Crystal record: Cs2FeS2F (P-3m1)

This crystal was modelled from Cs2CoS2F (P-3m1; itself a constructed crystal) by replacing Co by Fe.

How was it computed?
We optimised the atoms and lattice with plane-wave r2SCAN, keeping the symmetry. For comparison we relaxed it with the hybrid HSE06, PBEsol and the machine-learned potential PET-OMat-S.

Computing times, on virtual CPUs of a shared AMD EPYC server
Method | k-points | One run
r2SCAN | 12×12×4 | 2 min on 1 CPU
PBEsol | 12×12×4 | 63 s on 1 CPU
HSE06 | 11×11×4 | 82 s on 12 CPUs
PET-OMat-S | n/a | under 1 s on 1 CPU
One run is the wall time to compute the 6-atom cell from scratch, at fixed geometry with those k-points, plus any analysis of its bands, orbitals and charges, which differs between methods.

The formation energy's elemental references include the S8 molecule. The density of states is a broadened average over interpolated bands, and can be 20% or more from the value at the Fermi level itself. Bulk Cs2FeS2F was computed with parallel spins. At its relaxed geometry under PBEsol, the lower of two antiparallel starts ends within 15 meV per magnetic atom, so the true order is left open. That test may not hold for r2SCAN, which finds much larger moments.

What does the calculation predict?
Property | r2SCAN | HSE06 | PBEsol | PET-OMat-S
Band gap (eV) | 0.49 | 1.55 | 0.00 | n/a
Formation energy (eV/atom) | −1.422 | −1.384 | −1.251 | n/a
Spin moment per atom (μB) | 0.83 | 0.83 | 0.17 | n/a
Volume per atom (Å³) | 24.68 | 24.75 | 21.29 | 22.72
Bulk modulus (GPa) | n/a | 43 | 56 | 58
Density of states at E_F (states/eV per atom) | n/a | n/a | 0.53 | n/a
Shear modulus (GPa) | n/a | 21 | 29 | 23

In r2SCAN the valence edge is mainly S p; the conduction edge is mainly Fe d. PBEsol+DMFT in the program w2dynamics has no result, as it moved more charge than its fixed density allows.

What is known of its stability?
At 0 K, r2SCAN finds no imaginary vibration at the zone centre.

Where are the atoms?
The crystal is trigonal, P-3m1 (No. 164), with a = 3.842 Å, c = 11.587 Å. Its sites are F 1b (0, 0, 1/2); S 2d (2/3, 1/3, 0.1100); Fe 1a (0, 0, 0); Cs 2d (1/3, 2/3, 0.3352).